Relaxed crystal structures

Ba2LaAg2 (P4/mmm), relaxed in r2SCAN:
{"group": "P4/mmm", "cell": {"a": 4.287, "c": 10.716}, "sites": [["Ba", "2g", 0, 0, 0.3209], ["La", "1c", 0.5, 0.5, 0], ["Ag", "1a", 0, 0, 0], ["Ag", "1d", 0.5, 0.5, 0.5]]}

Ba2LaAg2 (R-3), relaxed in r2SCAN:
{"group": "R-3", "cell": {"a": 10.054, "c": 19.147}, "sites": [["La", "3a", 0, 0, 0], ["La", "6c", 0, 0, 0.1841], ["Ba", "18f", 0.087, 0.4112, 0.072], ["Ag", "18f", 0.3116, 0.2406, 0.1024]]}

Ba2LaAg2 (Cmcm), relaxed in r2SCAN:
{"group": "Cmcm", "cell": {"a": 4.474, "b": 31.144, "c": 5.289}, "sites": [["Ag", "4c", 0, 0.0264, 0.25], ["Ba", "4c", 0, 0.4455, 0.25], ["Ba", "4c", 0, 0.1434, 0.25], ["Ag", "4c", 0, 0.3301, 0.25], ["La", "4c", 0, 0.7609, 0.25]]}

Ba2LaAg2 (Pmma), relaxed in r2SCAN:
{"group": "Pmma", "cell": {"a": 5.05, "b": 4.823, "c": 120.547}, "sites": [["Ag", "2e", 0.25, 0, 0.0065], ["Ba", "2f", 0.75, 0.5, 0.014], ["Ba", "2e", 0.25, 0, 0.0367], ["Ag", "2f", 0.75, 0.5, 0.0442], ["Ag", "2f", 0.25, 0.5, 0.0572], ["Ba", "2e", 0.75, 0, 0.0647], ["Ba", "2f", 0.25, 0.5, 0.0874], ["Ag", "2e", 0.75, 0, 0.0949], ["Ag", "2e", 0.25, 0, 0.108], ["Ba", "2f", 0.75, 0.5, 0.1154], ["Ba", "2e", 0.25, 0, 0.1382], ["Ag", "2f", 0.75, 0.5, 0.1456], ["Ag", "2f", 0.25, 0.5, 0.1587], ["Ba", "2e", 0.75, 0, 0.1662], ["Ba", "2f", 0.25, 0.5, 0.1889], ["Ag", "2e", 0.75, 0, 0.1964], ["Ag", "2e", 0.25, 0, 0.2094], ["Ba", "2f", 0.75, 0.5, 0.2169], ["Ba", "2e", 0.25, 0, 0.2396], ["Ag", "2f", 0.75, 0.5, 0.2471], ["Ag", "2f", 0.25, 0.5, 0.2601], ["Ba", "2e", 0.75, 0, 0.2676], ["Ba", "2f", 0.25, 0.5, 0.2903], ["Ag", "2e", 0.75, 0, 0.2978], ["Ag", "2e", 0.25, 0, 0.3108], ["Ba", "2f", 0.75, 0.5, 0.3183], ["Ba", "2e", 0.25, 0, 0.3411], ["Ag", "2f", 0.75, 0.5, 0.3486], ["Ag", "2f", 0.25, 0.5, 0.3615], ["Ba", "2e", 0.75, 0, 0.3691], ["Ba", "2f", 0.25, 0.5, 0.3912], ["Ag", "2e", 0.75, 0, 0.3995], ["La", "2f", 0.75, 0.5, 0.4179], ["La", "2e", 0.25, 0, 0.419], ["La", "2f", 0.25, 0.5, 0.4418], ["La", "2e", 0.75, 0, 0.4409], ["La", "2f", 0.75, 0.5, 0.4645], ["La", "2e", 0.25, 0, 0.4651], ["La", "2f", 0.25, 0.5, 0.4886], ["La", "2e", 0.75, 0, 0.488]]}

Ba2LaAg2 (Cmmm), relaxed in r2SCAN:
{"group": "Cmmm", "cell": {"a": 5.127, "b": 30.719, "c": 4.702}, "sites": [["La", "2b", 0.5, 0, 0], ["La", "2d", 0, 0, 0.5], ["Ag", "4i", 0, 0.0735, 0], ["Ba", "4j", 0, 0.3928, 0.5], ["Ba", "4i", 0, 0.1952, 0], ["Ag", "4j", 0, 0.2754, 0.5]]}

Ba2LaAg2 (P21/m), relaxed in r2SCAN:
{"group": "P2_1/m", "cell": {"a": 8.726, "b": 5.044, "c": 66.519, "beta": 91.52}, "sites": [["Ba", "2e", 0.1842, 0.25, 0.0129], ["Ba", "2e", 0.689, 0.25, 0.0367], ["Ba", "2e", 0.3311, 0.75, 0.0626], ["Ba", "2e", 0.8359, 0.75, 0.0863], ["Ba", "2e", 0.2042, 0.25, 0.1122], ["Ba", "2e", 0.709, 0.25, 0.136], ["Ba", "2e", 0.3513, 0.75, 0.1618], ["Ba", "2e", 0.8561, 0.75, 0.1856], ["Ba", "2e", 0.2243, 0.25, 0.2114], ["Ba", "2e", 0.7289, 0.25, 0.2352], ["Ba", "2e", 0.3715, 0.75, 0.2611], ["Ba", "2e", 0.8744, 0.75, 0.285], ["Ba", "2e", 0.2433, 0.25, 0.3102], ["Ba", "2e", 0.7432, 0.25, 0.3356], ["Ba", "2e", 0.3845, 0.75, 0.3602], ["Ba", "2e", 0.9105, 0.75, 0.3839], ["Ag", "2e", 0.4694, 0.75, 0.0112], ["Ag", "2e", 0.9749, 0.75, 0.0384], ["Ag", "2e", 0.0452, 0.25, 0.0609], ["Ag", "2e", 0.5506, 0.25, 0.088], ["Ag", "2e", 0.4895, 0.75, 0.1105], ["Ag", "2e", 0.995, 0.75, 0.1377], ["Ag", "2e", 0.0653, 0.25, 0.1601], ["Ag", "2e", 0.5708, 0.25, 0.1873], ["Ag", "2e", 0.5095, 0.75, 0.2098], ["Ag", "2e", 0.0148, 0.75, 0.237], ["Ag", "2e", 0.0847, 0.25, 0.2593], ["Ag", "2e", 0.5909, 0.25, 0.2869], ["Ag", "2e", 0.5303, 0.75, 0.3092], ["Ag", "2e", 0.0315, 0.75, 0.3351], ["Ag", "2e", 0.1037, 0.25, 0.3572], ["Ag", "2e", 0.5947, 0.25, 0.3891], ["La", "2e", 0.2323, 0.25, 0.4049], ["La", "2e", 0.5229, 0.75, 0.4188], ["La", "2e", 0.8294, 0.25, 0.4296], ["La", "2e", 0.129, 0.75, 0.4418], ["La", "2e", 0.4368, 0.25, 0.4558], ["La", "2e", 0.7413, 0.75, 0.4679], ["La", "2e", 0.0451, 0.25, 0.4806], ["La", "2e", 0.3462, 0.75, 0.4934]]}

Ba2LaAg2 (C2/m), relaxed in r2SCAN:
{"group": "C2/m", "cell": {"a": 10.169, "b": 9.367, "c": 30.848, "beta": 89.94}, "sites": [["Ba", "4i", 0.1254, 0, 0.2443], ["Ba", "4i", 0.1245, 0, 0.6451], ["Ba", "4i", 0.3754, 0, 0.3549], ["Ba", "4i", 0.374, 0, 0.7548], ["Ba", "8j", 0.1252, 0.2499, 0.4451], ["Ba", "8j", 0.1247, 0.2511, 0.8456], ["La", "4i", 0.0895, 0, 0.9586], ["La", "4i", 0.3299, 0, 0.0386], ["La", "8j", 0.1223, 0.2838, 0.0529], ["Ag", "4i", 0.1265, 0, 0.1225], ["Ag", "4i", 0.1248, 0, 0.5265], ["Ag", "4i", 0.3699, 0, 0.8693], ["Ag", "4i", 0.3752, 0, 0.4736], ["Ag", "8j", 0.1255, 0.2489, 0.3261], ["Ag", "8j", 0.1245, 0.2501, 0.7263]]}
